Relaxed surfaces of Zr2PbC (P63/mmc)

Miller indices refer to the conventional cell with roughly a = 3.4 Å, c = 14.8 Å. A slab's termination, or an adsorbate's site, needn't be the most stable one. Unless it was free, the lattice is the bulk crystal's, which may come from another functional.

A (0001) slab with Pb beyond the crystal's formula (C2Pb3Zr4), relaxed in r2SCAN:
9
Lattice="3.4072 0 0 -1.7036 2.9507 0 0 0 29.8633" pbc="T T F"
Pb 1.704 0.984 7.296
Zr 0 1.967 9.993
C 0 0 11.226
Zr 1.704 0.984 12.444
Pb 0 1.967 14.932
Zr 1.704 0.984 17.419
C 0 0 18.637
Zr 0 1.967 19.87
Pb 1.704 0.984 22.567

A (0001) slab with CZr2 beyond the crystal's formula (C3Pb2Zr6), relaxed in r2SCAN:
11
Lattice="3.4072 0 0 -1.7036 2.9507 0 0 0 32.3049" pbc="T T F"
Zr 0 1.967 7.512
C 0 0 8.721
Zr 1.704 0.984 9.952
Pb 0 1.967 12.444
Zr 1.704 0.984 14.927
C 0 0 16.152
Zr 0 1.967 17.378
Pb 1.704 0.984 19.861
Zr 0 1.967 22.353
C 0 0 23.584
Zr 1.704 0.984 24.793
